Relaxed surfaces of Ca3Pt2Si2 (Pbcm)

Miller indices refer to the conventional cell with roughly a = 5.7 Å, b = 8.0 Å, c = 13.2 Å. A slab's termination, or an adsorbate's site, needn't be the most stable one. Unless it was free, the lattice is the bulk crystal's, which may come from another functional.

A (100) slab with Ca2 beyond the crystal's formula (Ca50Pt32Si32), relaxed in r2SCAN:
114
Lattice="13.1821 0 0 0 16.0102 0 0 0 27.8366" pbc="T T F"
Ca 8.142 10.968 7.648
Ca 8.005 7.202 9.027
Ca 11.75 7.232 9.018
Ca 5.127 12.953 9.043
Ca 7.922 15.057 9.004
Ca 1.32 4.899 9.053
Ca 5.255 4.899 9.058
Si 9.949 12.791 9.134
Ca 1.367 12.907 9.06
Ca 11.82 15.152 9.07
Si 9.888 4.84 9.281
Si 3.287 7.162 9.259
Si 3.263 15.256 9.281
Pt 7.73 12.218 10.25
Ca 3.286 2.013 10.344
Ca 9.865 2.034 10.297
Pt 7.781 4.226 10.301
Pt 11.981 4.223 10.3
Pt 1.18 7.783 10.277
Pt 5.403 7.775 10.278
Ca 3.308 9.965 10.272
Pt 12.036 12.248 10.313
Pt 1.178 15.836 10.306
Pt 5.386 15.827 10.296
Ca 9.946 10.065 10.378
Si 6.585 2.02 10.544
Si 6.618 9.976 10.505
Si 13.168 2.021 10.551
Si 0.017 10.008 10.552
Si 6.596 6.006 11.617
Si 13.164 6.009 11.597
Si 0.009 14.035 11.617
Si 6.579 14.028 11.598
Pt 7.781 0.242 11.772
Pt 11.972 0.253 11.797
Pt 1.191 3.785 11.813
Pt 5.398 3.783 11.818
Pt 7.779 8.218 11.833
Pt 11.989 8.224 11.813
Pt 1.215 11.783 11.793
Pt 5.405 11.776 11.771
Ca 9.871 13.969 11.844
Ca 3.294 6.009 11.927
Ca 3.293 14.053 11.943
Ca 9.884 5.969 11.961
Si 9.872 0.758 12.993
Si 3.297 3.241 13.045
Si 9.884 8.758 13.019
Si 3.313 11.245 12.983
Ca 1.383 8.871 13.145
Ca 5.22 8.87 13.136
Ca 1.373 0.879 13.192
Ca 5.221 0.875 13.187
Ca 7.958 3.133 13.18
Ca 11.797 3.133 13.173
Ca 7.95 11.134 13.156
Ca 11.831 11.144 13.172
Ca 7.961 15.135 14.65
Ca 11.809 15.131 14.645
Ca 1.351 4.867 14.664
Ca 5.233 4.877 14.681
Ca 7.962 7.14 14.7
Ca 11.799 7.139 14.692
Ca 1.385 12.877 14.664
Ca 5.224 12.877 14.656
Si 3.298 7.252 14.817
Si 9.885 12.77 14.792
Si 3.31 15.252 14.843
Si 9.869 4.765 14.853
Ca 9.889 1.958 15.893
Ca 3.298 10.041 15.875
Ca 9.888 10.002 15.91
Ca 3.311 2.041 15.993
Pt 11.967 4.227 16.044
Pt 1.193 7.786 16.024
Pt 5.404 7.792 16.004
Pt 7.784 12.227 16.019
Pt 11.991 12.225 16.023
Pt 1.21 15.757 16.039
Pt 7.777 4.234 16.066
Pt 5.401 15.768 16.065
Si 6.603 1.982 16.239
Si 13.173 1.975 16.219
Si 0.018 10.001 16.239
Si 6.586 10.004 16.219
Si 6.564 6.034 17.332
Si 13.165 6.003 17.284
Si 0.014 13.989 17.286
Si 6.597 13.991 17.293
Pt 7.796 0.183 17.541
Pt 12.005 0.174 17.531
Pt 1.146 3.762 17.523
Ca 3.236 5.946 17.458
Pt 1.201 11.787 17.537
Pt 5.401 11.784 17.535
Ca 3.317 13.976 17.539
Ca 9.896 13.997 17.493
Pt 5.452 3.793 17.587
Ca 9.874 6.045 17.565
Pt 7.779 8.235 17.559
Pt 12.002 8.227 17.56
Si 9.919 0.754 18.555
Si 9.895 8.849 18.578
Si 3.294 11.171 18.556
Si 3.233 3.22 18.702
Ca 1.362 0.858 18.767
Ca 5.26 0.953 18.833
Ca 8.055 3.057 18.794
Ca 11.815 3.103 18.777
Ca 1.432 8.778 18.818
Ca 5.177 8.809 18.809
Ca 7.928 11.111 18.779
Ca 11.862 11.111 18.784
Ca 5.04 5.043 20.189

A (100) slab with Ca18Si2 beyond the crystal's formula (Ca66Pt32Si34), relaxed in r2SCAN:
132
Lattice="13.1821 0 0 0 16.0102 0 0 0 30.4312" pbc="T T F"
Ca 3.296 13.796 7.528
Si 3.296 11.193 8.701
Ca 1.442 0.933 8.833
Ca 5.15 0.933 8.833
Ca 1.516 8.877 8.825
Ca 5.075 8.877 8.825
Ca 8.048 3.161 8.858
Ca 11.725 3.161 8.858
Ca 7.97 11.208 8.86
Ca 11.803 11.208 8.86
Ca 8.004 15.054 10.232
Ca 11.769 15.054 10.232
Ca 1.458 4.915 10.291
Ca 5.133 4.915 10.291
Ca 8.021 7.081 10.282
Ca 11.752 7.081 10.282
Si 9.887 12.732 10.438
Ca 1.47 12.905 10.356
Ca 5.121 12.905 10.356
Si 3.296 15.324 10.388
Si 9.887 4.737 10.46
Si 3.296 7.221 10.478
Pt 7.727 4.216 11.607
Pt 12.047 4.216 11.607
Pt 1.136 7.801 11.601
Pt 5.456 7.801 11.601
Ca 3.296 10.028 11.594
Pt 7.732 12.204 11.596
Pt 12.041 12.204 11.596
Pt 1.144 15.802 11.605
Pt 5.447 15.802 11.605
Ca 3.296 1.982 11.699
Ca 9.887 1.984 11.657
Ca 9.887 10.004 11.655
Si 6.595 2 11.807
Si 13.178 2 11.807
Si 6.608 9.998 11.81
Si 13.165 9.998 11.81
Si 0.002 6.007 12.911
Si 6.589 6.007 12.911
Si 6.608 14.012 12.907
Si 13.165 14.012 12.907
Pt 7.777 0.215 13.095
Pt 11.996 0.215 13.095
Pt 1.185 3.784 13.113
Pt 5.406 3.784 13.113
Pt 7.786 8.207 13.112
Pt 11.987 8.207 13.112
Pt 1.175 11.798 13.123
Pt 5.416 11.798 13.123
Ca 9.887 13.922 13.147
Ca 9.887 5.906 13.183
Ca 3.296 6.084 13.17
Ca 3.296 14.145 13.186
Si 9.887 0.702 14.298
Si 3.296 3.295 14.315
Si 9.887 8.709 14.305
Si 3.296 11.312 14.281
Ca 1.357 0.932 14.505
Ca 5.234 0.932 14.505
Ca 7.962 3.079 14.484
Ca 11.811 3.079 14.484
Ca 1.375 8.923 14.468
Ca 5.216 8.923 14.468
Ca 7.966 11.078 14.493
Ca 11.807 11.078 14.493
Ca 1.375 4.932 15.938
Ca 5.216 4.932 15.938
Ca 1.371 12.931 15.948
Ca 5.22 12.931 15.948
Ca 7.948 15.078 15.926
Ca 11.825 15.078 15.926
Ca 7.966 7.087 15.963
Ca 11.808 7.087 15.963
Si 9.887 4.699 16.15
Si 3.296 7.301 16.126
Si 9.887 12.715 16.116
Si 3.296 15.309 16.133
Ca 9.887 1.865 17.245
Ca 3.296 10.105 17.248
Ca 3.296 2.089 17.284
Pt 7.766 4.212 17.308
Pt 12.007 4.212 17.308
Pt 1.195 7.803 17.319
Pt 5.396 7.803 17.319
Ca 9.887 9.926 17.261
Pt 7.776 12.226 17.318
Pt 11.997 12.226 17.318
Pt 1.186 15.795 17.336
Pt 5.405 15.795 17.336
Si 0.017 1.998 17.524
Si 6.574 1.998 17.524
Si 6.593 10.004 17.52
Si 13.18 10.004 17.52
Si 0.017 6.012 18.621
Si 6.574 6.012 18.621
Si 0.004 14.011 18.624
Si 6.587 14.011 18.624
Ca 9.887 14.028 18.732
Pt 7.735 0.208 18.826
Pt 12.038 0.208 18.826
Pt 1.141 3.806 18.835
Pt 5.45 3.806 18.835
Ca 3.296 6.006 18.776
Ca 9.887 5.982 18.838
Pt 7.727 8.209 18.83
Pt 12.047 8.209 18.83
Pt 1.136 11.795 18.824
Pt 5.455 11.795 18.824
Ca 3.296 14.026 18.774
Si 9.887 0.686 20.043
Si 3.296 3.278 19.993
Si 9.887 8.789 19.953
Si 3.296 11.273 19.971
Ca 8.061 3.106 20.075
Ca 11.712 3.106 20.075
Ca 1.43 8.929 20.149
Ca 5.161 8.929 20.149
Ca 8.049 11.095 20.14
Ca 11.724 11.095 20.14
Ca 1.413 0.956 20.2
Ca 5.178 0.956 20.2
Ca 1.379 4.803 21.571
Ca 5.212 4.803 21.571
Ca 8.107 7.133 21.606
Ca 11.666 7.133 21.606
Ca 1.457 12.85 21.573
Ca 5.134 12.85 21.573
Ca 8.033 15.077 21.598
Ca 11.741 15.077 21.598
Si 9.887 4.817 21.73
Ca 9.887 2.214 22.903

A (100) slab with Ca16Si2 beyond the crystal's formula (Ca64Pt32Si34), relaxed in r2SCAN:
130
Lattice="13.1821 0 0 0 16.0102 0 0 0 30.4312" pbc="T T F"
Ca 3.1 13.832 7.543
Si 3.31 11.252 8.731
Ca 5.119 0.939 8.792
Ca 1.538 8.956 8.802
Ca 11.601 11.182 8.837
Ca 1.414 0.941 8.874
Ca 8.059 3.136 8.873
Ca 11.739 3.155 8.861
Ca 5.229 9.099 8.921
Ca 5.253 12.877 10.248
Ca 11.751 15.011 10.235
Ca 8.042 15.114 10.246
Ca 1.488 4.941 10.288
Ca 5.146 4.941 10.269
Ca 8.04 6.996 10.329
Ca 11.775 7.087 10.269
Si 3.331 7.271 10.447
Ca 1.434 12.869 10.37
Si 3.294 15.313 10.364
Si 9.915 4.708 10.467
Si 9.814 12.755 10.51
Pt 7.742 4.194 11.607
Pt 12.069 4.212 11.605
Pt 1.153 7.823 11.581
Pt 5.479 7.819 11.599
Ca 9.825 9.986 11.631
Ca 3.295 10.058 11.603
Pt 12.002 12.171 11.6
Pt 1.144 15.774 11.616
Pt 5.462 15.783 11.564
Ca 3.308 1.972 11.687
Ca 9.91 1.976 11.675
Pt 7.747 12.203 11.658
Si 0.012 1.99 11.819
Si 6.593 1.985 11.804
Si 13.146 9.992 11.802
Si 6.585 10.019 11.884
Si 0.03 6.015 12.895
Si 6.596 5.996 12.913
Si 6.596 14.005 12.894
Si 13.142 13.987 12.912
Pt 7.772 0.206 13.105
Pt 11.995 0.206 13.106
Pt 1.202 3.79 13.106
Pt 5.413 3.78 13.097
Pt 7.789 8.206 13.118
Pt 11.995 8.203 13.11
Pt 1.161 11.786 13.127
Pt 5.388 11.807 13.138
Ca 9.909 5.899 13.179
Ca 3.313 6.099 13.152
Ca 9.884 13.935 13.187
Ca 3.307 14.125 13.152
Si 9.881 0.708 14.315
Si 3.306 3.294 14.296
Si 9.895 8.708 14.303
Si 3.274 11.311 14.301
Ca 1.366 0.92 14.49
Ca 5.236 0.919 14.485
Ca 7.966 3.081 14.482
Ca 11.83 3.069 14.489
Ca 1.364 8.915 14.467
Ca 5.211 8.927 14.494
Ca 7.966 11.093 14.495
Ca 11.789 11.084 14.487
Ca 1.393 4.926 15.944
Ca 5.216 4.917 15.936
Ca 7.971 7.083 15.937
Ca 1.352 12.941 15.942
Ca 5.216 12.93 15.949
Ca 7.946 15.091 15.946
Ca 11.816 15.091 15.941
Ca 11.818 7.095 15.964
Si 9.908 4.699 16.13
Si 3.287 7.302 16.128
Si 9.876 12.716 16.135
Si 3.301 15.302 16.117
Ca 3.298 2.075 17.244
Ca 9.875 1.885 17.279
Pt 7.794 4.203 17.293
Pt 12.021 4.224 17.304
Pt 1.187 7.807 17.322
Pt 5.393 7.804 17.313
Ca 9.869 9.911 17.279
Ca 3.273 10.111 17.252
Pt 7.769 12.23 17.334
Pt 11.98 12.22 17.326
Pt 1.187 15.805 17.325
Pt 5.41 15.804 17.326
Si 0.04 2.023 17.519
Si 6.586 2.005 17.538
Si 6.587 10.015 17.518
Si 13.152 9.995 17.537
Si 6.597 5.992 18.547
Si 0.036 6.018 18.629
Si 6.589 14.025 18.627
Si 13.171 14.02 18.612
Ca 9.874 14.038 18.744
Pt 12.038 0.236 18.816
Pt 1.18 3.84 18.832
Pt 5.435 3.807 18.774
Ca 3.357 6.025 18.801
Ca 9.887 5.953 18.829
Pt 7.703 8.191 18.832
Pt 1.113 11.799 18.826
Pt 5.441 11.816 18.824
Ca 3.272 14.034 18.756
Pt 7.72 0.227 18.867
Pt 12.029 8.187 18.851
Si 3.368 3.255 19.921
Si 9.851 8.739 19.984
Si 3.267 11.302 19.964
Si 9.888 0.698 20.067
Ca 11.748 3.141 20.061
Ca 5.142 9.014 20.102
Ca 11.694 11.069 20.143
Ca 5.14 0.897 20.185
Ca 1.431 0.999 20.196
Ca 7.929 3.133 20.183
Ca 1.407 8.923 20.162
Ca 8.036 11.069 20.162
Ca 7.953 6.911 21.51
Ca 1.581 4.828 21.594
Ca 11.644 7.054 21.629
Ca 1.443 12.855 21.57
Ca 5.123 12.874 21.558
Ca 8.063 15.072 21.639
Ca 11.768 15.07 21.557
Si 9.872 4.759 21.7
Ca 10.082 2.178 22.888

A (100) slab with Ca6Si2 beyond the crystal's formula (Ca30Pt16Si18), relaxed in r2SCAN:
64
Lattice="8.0051 0 0 0 13.1821 0 0 0 30.4312" pbc="T T F"
Ca 2.074 3.296 7.63
Si 4.706 3.296 8.725
Ca 6.85 1.365 8.87
Ca 6.85 5.226 8.87
Ca 3.171 1.357 10.311
Si 0.717 3.296 10.348
Ca 3.171 5.234 10.311
Ca 1.059 7.993 10.289
Ca 1.059 11.78 10.289
Si 3.315 9.887 10.613
Pt 0.216 1.123 11.556
Ca 5.967 3.296 11.597
Pt 0.216 5.468 11.556
Pt 3.851 7.799 11.648
Ca 6.105 9.887 11.592
Pt 3.851 11.974 11.648
Si 6.017 6.593 11.846
Si 6.017 13.18 11.846
Si 2.03 6.593 12.916
Si 2.03 13.18 12.916
Pt 4.229 1.188 13.127
Ca 1.886 3.296 13.113
Pt 4.229 5.404 13.127
Pt 7.819 7.782 13.105
Pt 7.819 11.991 13.105
Ca 2.062 9.887 13.255
Si 4.708 3.296 14.285
Si 7.289 9.887 14.333
Ca 7.115 1.36 14.462
Ca 7.115 5.231 14.462
Ca 4.921 7.98 14.477
Ca 4.921 11.793 14.477
Ca 3.085 1.389 15.954
Ca 3.085 5.202 15.954
Ca 0.89 7.951 15.969
Ca 0.89 11.822 15.969
Si 0.716 3.296 16.098
Si 3.297 9.887 16.146
Ca 5.943 3.296 17.176
Pt 0.186 1.191 17.326
Pt 0.186 5.4 17.326
Pt 3.776 7.779 17.304
Ca 6.119 9.887 17.318
Pt 3.776 11.995 17.304
Si 5.975 0.002 17.515
Si 5.975 6.589 17.515
Si 1.988 0.002 18.585
Si 1.988 6.589 18.585
Pt 4.155 1.208 18.783
Ca 1.9 3.296 18.84
Pt 4.155 5.383 18.783
Ca 2.039 9.887 18.834
Pt 7.789 7.714 18.875
Pt 7.789 12.059 18.875
Si 4.69 3.296 19.818
Ca 6.946 1.402 20.142
Ca 6.946 5.189 20.142
Ca 4.834 7.948 20.12
Si 7.288 9.887 20.083
Ca 4.834 11.825 20.12
Ca 1.155 7.956 21.561
Ca 1.155 11.817 21.561
Si 3.299 9.887 21.706
Ca 5.931 9.887 22.801

A (100) slab with Ca20Si4 beyond the crystal's formula (Ca68Pt32Si36), relaxed in r2SCAN:
136
Lattice="13.1821 0 0 0 16.0102 0 0 0 30.4312" pbc="T T F"
Ca 3.296 13.72 7.486
Ca 9.887 14.299 7.485
Si 9.887 0.842 8.725
Si 3.296 11.167 8.729
Ca 1.37 0.831 8.824
Ca 5.221 0.831 8.824
Ca 8.111 3.158 8.824
Ca 11.662 3.158 8.824
Ca 1.52 8.85 8.82
Ca 5.071 8.85 8.82
Ca 7.96 11.176 8.823
Ca 11.814 11.176 8.823
Ca 1.436 4.911 10.291
Ca 5.155 4.911 10.291
Ca 8.029 7.097 10.294
Ca 11.744 7.097 10.294
Ca 1.439 12.914 10.323
Ca 5.152 12.914 10.323
Ca 8.028 15.105 10.319
Ca 11.745 15.105 10.319
Si 9.887 12.704 10.38
Si 3.296 15.316 10.388
Si 9.887 4.801 10.491
Si 3.296 7.208 10.481
Ca 9.887 1.97 11.582
Pt 7.73 4.212 11.61
Pt 12.043 4.212 11.61
Pt 1.137 7.797 11.604
Pt 5.454 7.797 11.604
Ca 3.296 10.035 11.585
Pt 7.745 12.213 11.604
Pt 12.028 12.213 11.604
Pt 1.156 15.804 11.609
Pt 5.435 15.804 11.609
Ca 3.296 1.987 11.662
Ca 9.887 10.025 11.667
Si 0.012 2.004 11.803
Si 6.579 2.004 11.803
Si 6.603 10.004 11.81
Si 13.17 10.004 11.81
Si 0 6.005 12.909
Si 6.591 6.005 12.909
Si 0 14.008 12.922
Si 6.591 14.008 12.922
Pt 7.764 0.21 13.114
Pt 12.009 0.21 13.114
Pt 1.19 3.793 13.109
Pt 5.401 3.793 13.109
Pt 7.781 8.213 13.115
Pt 11.993 8.213 13.115
Pt 1.173 11.801 13.12
Pt 5.418 11.801 13.12
Ca 9.887 5.921 13.19
Ca 3.296 6.089 13.173
Ca 9.887 13.882 13.169
Ca 3.296 14.134 13.185
Si 9.887 0.691 14.276
Si 3.296 3.301 14.303
Si 9.887 8.715 14.308
Si 3.296 11.308 14.28
Ca 1.369 0.938 14.498
Ca 5.222 0.938 14.498
Ca 7.973 3.082 14.467
Ca 11.8 3.082 14.467
Ca 1.38 8.919 14.463
Ca 5.211 8.919 14.463
Ca 7.957 11.075 14.495
Ca 11.816 11.075 14.495
Ca 1.366 4.935 15.936
Ca 5.225 4.935 15.936
Ca 7.96 15.072 15.933
Ca 11.813 15.072 15.933
Ca 7.971 7.091 15.968
Ca 11.803 7.091 15.968
Ca 1.382 12.928 15.964
Ca 5.209 12.928 15.964
Si 3.296 7.295 16.123
Si 9.887 12.709 16.128
Si 9.887 4.702 16.151
Si 3.296 15.319 16.155
Ca 9.887 1.876 17.246
Ca 3.296 10.089 17.241
Ca 3.296 2.128 17.262
Pt 7.764 4.21 17.311
Pt 12.009 4.21 17.311
Pt 1.19 7.798 17.316
Pt 5.401 7.798 17.316
Ca 9.887 9.922 17.258
Pt 7.781 12.217 17.322
Pt 11.992 12.217 17.322
Pt 1.173 15.8 17.317
Pt 5.418 15.8 17.317
Si 0 2.002 17.51
Si 6.591 2.002 17.51
Si 0 10.005 17.522
Si 6.591 10.005 17.522
Si 0.012 6.006 18.621
Si 6.579 6.006 18.621
Si 6.603 14.006 18.629
Si 13.17 14.006 18.629
Pt 7.747 0.206 18.822
Pt 12.026 0.206 18.822
Pt 1.154 3.797 18.827
Pt 5.437 3.797 18.827
Ca 3.296 5.985 18.765
Ca 9.887 5.975 18.847
Pt 7.728 8.213 18.827
Pt 12.045 8.213 18.827
Pt 1.139 11.798 18.821
Pt 5.452 11.798 18.821
Ca 3.296 14.04 18.849
Ca 9.887 14.023 18.769
Si 3.296 11.209 19.94
Si 9.887 0.694 20.043
Si 9.887 8.803 19.95
Ca 1.437 0.906 20.112
Ca 5.154 0.906 20.112
Ca 8.03 3.096 20.109
Ca 11.743 3.096 20.109
Si 3.296 3.306 20.051
Ca 1.438 8.913 20.137
Ca 5.153 8.913 20.137
Ca 8.027 11.099 20.14
Ca 11.746 11.099 20.14
Ca 1.369 4.834 21.608
Ca 5.222 4.834 21.608
Ca 8.112 7.161 21.612
Ca 11.662 7.161 21.612
Ca 1.52 12.852 21.607
Ca 5.071 12.852 21.607
Ca 7.961 15.179 21.607
Ca 11.812 15.179 21.607
Si 9.887 4.843 21.702
Si 3.296 15.168 21.706
Ca 3.296 1.711 22.947
Ca 9.887 2.29 22.945

A (100) slab with Ca8Si2 beyond the crystal's formula (Ca32Pt16Si18), relaxed in r2SCAN:
66
Lattice="8.0051 0 0 0 13.1821 0 0 0 30.4312" pbc="T T F"
Ca 2.147 3.285 7.592
Si 4.744 3.316 8.729
Ca 6.985 1.479 8.832
Ca 4.812 11.577 8.834
Ca 6.88 5.257 8.866
Ca 0.968 11.787 10.237
Ca 3.165 5.264 10.288
Ca 0.976 8.031 10.293
Ca 3.131 1.459 10.354
Si 0.738 3.338 10.37
Si 3.269 9.841 10.532
Pt 0.212 1.168 11.592
Ca 5.973 3.307 11.598
Pt 0.214 5.478 11.574
Ca 6.045 9.845 11.629
Pt 3.83 12.023 11.602
Pt 3.817 7.769 11.677
Si 6.026 13.16 11.796
Si 6.011 6.592 11.868
Si 2.013 6.602 12.917
Si 2.007 13.18 12.905
Pt 4.224 1.175 13.117
Ca 1.891 3.316 13.138
Pt 4.223 5.401 13.137
Pt 7.81 7.78 13.119
Pt 7.809 12 13.105
Ca 2.079 9.906 13.204
Si 4.71 3.281 14.292
Si 7.293 9.894 14.31
Ca 7.101 1.365 14.46
Ca 7.094 5.216 14.481
Ca 4.92 7.979 14.488
Ca 4.932 11.804 14.482
Ca 3.073 1.378 15.95
Ca 3.086 5.203 15.943
Ca 0.911 7.966 15.951
Ca 0.904 11.817 15.971
Si 0.712 3.288 16.121
Si 3.295 9.901 16.139
Ca 5.927 3.276 17.227
Pt 0.196 1.182 17.327
Pt 0.195 5.402 17.313
Pt 3.782 7.781 17.294
Ca 6.114 9.866 17.293
Pt 3.781 12.008 17.314
Si 5.998 0.002 17.526
Si 5.992 6.58 17.514
Si 1.98 0.022 18.635
Si 1.994 6.591 18.563
Pt 4.176 1.159 18.829
Ca 1.96 3.337 18.802
Pt 4.189 5.413 18.754
Ca 2.033 9.875 18.833
Pt 7.793 12.014 18.839
Pt 7.791 7.704 18.857
Si 4.736 3.342 19.899
Ca 7.029 5.151 20.138
Ca 4.84 7.918 20.143
Si 7.267 9.844 20.061
Ca 4.874 11.723 20.077
Ca 7.037 1.395 20.194
Ca 3.193 1.605 21.598
Ca 1.125 7.925 21.566
Ca 1.02 11.703 21.599
Si 3.261 9.866 21.702
Ca 5.858 9.897 22.84

A (100) slab with Ca22Si6 beyond the crystal's formula (Ca70Pt32Si38), relaxed in r2SCAN:
140
Lattice="13.1821 0 0 0 16.0102 0 0 0 30.4312" pbc="T T F"
Ca 3.296 5.669 7.49
Ca 9.887 6.331 7.482
Ca 3.296 13.713 7.53
Si 9.887 8.891 8.721
Si 3.296 11.148 8.717
Ca 1.49 0.891 8.799
Ca 5.101 0.891 8.799
Si 3.296 3.168 8.754
Ca 7.966 3.222 8.813
Ca 11.807 3.222 8.813
Ca 1.455 8.881 8.809
Ca 5.136 8.881 8.809
Ca 8.081 11.203 8.828
Ca 11.692 11.203 8.828
Ca 1.441 4.893 10.34
Ca 5.15 4.893 10.34
Ca 8.012 7.131 10.313
Ca 11.762 7.131 10.313
Ca 7.987 15.074 10.257
Ca 11.786 15.074 10.257
Si 9.887 4.721 10.396
Si 3.296 7.229 10.429
Ca 1.457 12.856 10.358
Ca 5.134 12.856 10.358
Si 3.296 15.22 10.426
Si 9.887 12.812 10.494
Ca 3.296 2.014 11.589
Ca 9.887 2.004 11.633
Pt 7.752 4.216 11.612
Pt 12.021 4.216 11.612
Pt 1.155 7.8 11.618
Pt 5.436 7.8 11.618
Ca 3.296 10.009 11.6
Ca 9.887 9.987 11.585
Pt 7.735 12.216 11.618
Pt 12.038 12.216 11.618
Pt 1.152 15.799 11.611
Pt 5.439 15.799 11.611
Si 6.61 1.995 11.787
Si 13.163 1.995 11.787
Si 6.597 10.004 11.814
Si 13.176 10.004 11.814
Si 0 6.007 12.935
Si 6.592 6.007 12.935
Si 6.595 14.015 12.926
Si 13.178 14.015 12.926
Pt 7.779 0.212 13.101
Pt 11.995 0.212 13.101
Pt 1.168 3.785 13.117
Pt 5.423 3.785 13.117
Pt 7.772 8.208 13.121
Pt 12.001 8.208 13.121
Pt 1.18 11.797 13.132
Pt 5.411 11.797 13.132
Ca 9.887 5.887 13.183
Ca 3.296 6.113 13.184
Ca 9.887 13.934 13.182
Ca 3.296 14.124 13.187
Si 9.887 0.707 14.291
Si 3.296 3.297 14.283
Si 9.887 8.699 14.285
Si 3.296 11.316 14.295
Ca 1.371 0.914 14.468
Ca 5.22 0.914 14.468
Ca 7.959 3.071 14.48
Ca 11.814 3.071 14.48
Ca 1.372 8.938 14.48
Ca 5.219 8.938 14.48
Ca 7.978 11.084 14.481
Ca 11.795 11.084 14.481
Ca 1.387 4.927 15.95
Ca 5.204 4.927 15.95
Ca 7.963 7.072 15.951
Ca 11.81 7.072 15.951
Ca 1.368 12.94 15.951
Ca 5.223 12.94 15.951
Ca 7.962 15.097 15.963
Ca 11.811 15.097 15.963
Si 9.887 4.694 16.136
Si 3.296 7.311 16.146
Si 9.887 12.714 16.149
Si 3.296 15.304 16.14
Ca 9.887 1.886 17.244
Ca 3.296 2.076 17.249
Ca 9.887 9.897 17.248
Ca 3.296 10.123 17.248
Pt 7.771 4.213 17.299
Pt 12.002 4.213 17.299
Pt 1.181 7.802 17.31
Pt 5.41 7.802 17.31
Pt 7.759 12.225 17.314
Pt 12.014 12.225 17.314
Pt 1.188 15.798 17.33
Pt 5.404 15.798 17.33
Si 0.004 1.995 17.505
Si 6.587 1.995 17.505
Si 0 10.003 17.496
Si 6.591 10.003 17.496
Si 0.006 6.006 18.617
Si 6.585 6.006 18.617
Si 0.019 14.015 18.644
Si 6.572 14.015 18.644
Pt 7.743 0.212 18.821
Pt 12.03 0.212 18.821
Pt 1.144 3.794 18.813
Pt 5.447 3.794 18.813
Ca 3.296 6.023 18.846
Ca 9.887 6.001 18.831
Pt 7.746 8.21 18.814
Pt 12.027 8.21 18.814
Pt 1.161 11.794 18.819
Pt 5.43 11.794 18.819
Ca 3.296 14.006 18.799
Ca 9.887 13.996 18.843
Si 3.296 3.198 19.937
Si 9.887 0.79 20.005
Si 9.887 8.781 20.003
Si 3.296 11.29 20.035
Ca 8.048 3.154 20.073
Ca 11.725 3.154 20.073
Ca 1.42 8.879 20.119
Ca 5.171 8.879 20.119
Ca 8.032 11.117 20.092
Ca 11.741 11.117 20.092
Ca 1.396 0.936 20.174
Ca 5.195 0.936 20.174
Ca 1.49 4.807 21.603
Ca 5.101 4.807 21.603
Ca 8.046 7.13 21.622
Ca 11.727 7.13 21.622
Ca 1.375 12.789 21.618
Ca 5.216 12.789 21.618
Ca 8.081 15.12 21.633
Ca 11.692 15.12 21.633
Si 9.887 4.862 21.714
Si 3.296 7.119 21.71
Si 9.887 12.842 21.677
Ca 9.887 2.297 22.901
Ca 3.296 9.68 22.949
Ca 9.887 10.341 22.941

A (100) slab with Ca12Si4 beyond the crystal's formula (Ca36Pt16Si20), relaxed in r2SCAN:
72
Lattice="8.0051 0 0 0 13.1821 0 0 0 30.4312" pbc="T T F"
Ca 2.357 3.296 7.49
Ca 1.645 9.887 7.49
Si 4.88 3.296 8.735
Si 7.128 9.887 8.735
Ca 7.156 1.462 8.8
Ca 7.156 5.129 8.8
Ca 4.851 8.053 8.8
Ca 4.851 11.72 8.8
Ca 3.141 1.423 10.322
Ca 3.141 5.168 10.322
Ca 0.861 8.014 10.322
Ca 0.861 11.759 10.322
Si 0.8 3.296 10.427
Si 3.203 9.887 10.427
Pt 0.21 1.159 11.613
Ca 5.997 3.296 11.585
Pt 0.21 5.432 11.613
Pt 3.793 7.75 11.613
Ca 6.011 9.887 11.585
Pt 3.793 12.023 11.613
Si 6.004 0 11.804
Si 6.004 6.591 11.804
Si 2.001 0 12.93
Si 2.001 6.591 12.93
Pt 4.211 1.174 13.124
Pt 4.211 5.417 13.124
Pt 7.797 7.765 13.124
Pt 7.797 12.008 13.124
Ca 1.901 3.296 13.183
Ca 2.101 9.887 13.183
Si 4.708 3.296 14.288
Si 7.299 9.887 14.288
Ca 7.079 1.379 14.474
Ca 7.079 5.212 14.474
Ca 4.928 7.97 14.474
Ca 4.928 11.803 14.474
Ca 3.077 1.379 15.957
Ca 3.077 5.212 15.957
Ca 0.926 7.97 15.957
Ca 0.926 11.803 15.957
Si 0.706 3.296 16.143
Si 3.297 9.887 16.143
Ca 5.904 3.296 17.249
Ca 6.104 9.887 17.249
Pt 0.208 1.174 17.307
Pt 0.208 5.417 17.307
Pt 3.794 7.765 17.307
Pt 3.794 12.008 17.307
Si 6.004 0 17.501
Si 6.004 6.591 17.501
Si 2.001 0 18.627
Si 2.001 6.591 18.627
Pt 4.212 1.159 18.818
Ca 1.994 3.296 18.846
Pt 4.212 5.432 18.818
Pt 7.795 7.75 18.818
Ca 2.008 9.887 18.846
Pt 7.795 12.023 18.818
Si 4.802 3.296 20.004
Si 7.206 9.887 20.004
Ca 7.144 1.423 20.109
Ca 7.144 5.168 20.109
Ca 4.864 8.014 20.109
Ca 4.864 11.759 20.109
Ca 3.154 1.462 21.631
Ca 3.154 5.129 21.631
Ca 0.849 8.053 21.631
Ca 0.849 11.72 21.631
Si 0.878 3.296 21.696
Si 3.125 9.887 21.696
Ca 6.36 3.296 22.941
Ca 5.648 9.887 22.941
